Relaxed structures from a DFT study of the gas-phase protolysis MoH2Cp2 + HCl → MoHCp2Cl + H2

They can include metastable forms and fragments. Learned potentials proposed many of the starting structures.

The reactants' complex (10 C, 1 Cl, 13 H and 1 Mo atoms, singlet), relaxed in ωB97X-D3(BJ):
25
pbc="F F F"
Mo -0.161 0.011 0.273
C 0.444 -2.028 1.047
H 0.975 -2.186 1.983
C 1.024 -1.803 -0.246
H 2.09 -1.758 -0.463
C -0.028 -1.698 -1.213
H 0.08 -1.565 -2.288
C -1.255 -1.872 -0.51
H -2.248 -1.844 -0.954
C -0.968 -2.075 0.867
H -1.705 -2.234 1.651
C 1.768 1.109 0.079
H 2.695 0.611 -0.196
C 1.294 1.312 1.418
H 1.785 1.004 2.339
C 0.085 2.058 1.323
H -0.531 2.382 2.16
C -0.19 2.302 -0.049
H -1.052 2.839 -0.439
C 0.845 1.716 -0.834
H 0.935 1.772 -1.918
H -1.658 0.461 -0.341
H -1.217 0.137 1.558
Cl -1.66 0.785 -3.254
H -1.348 0.566 -1.992
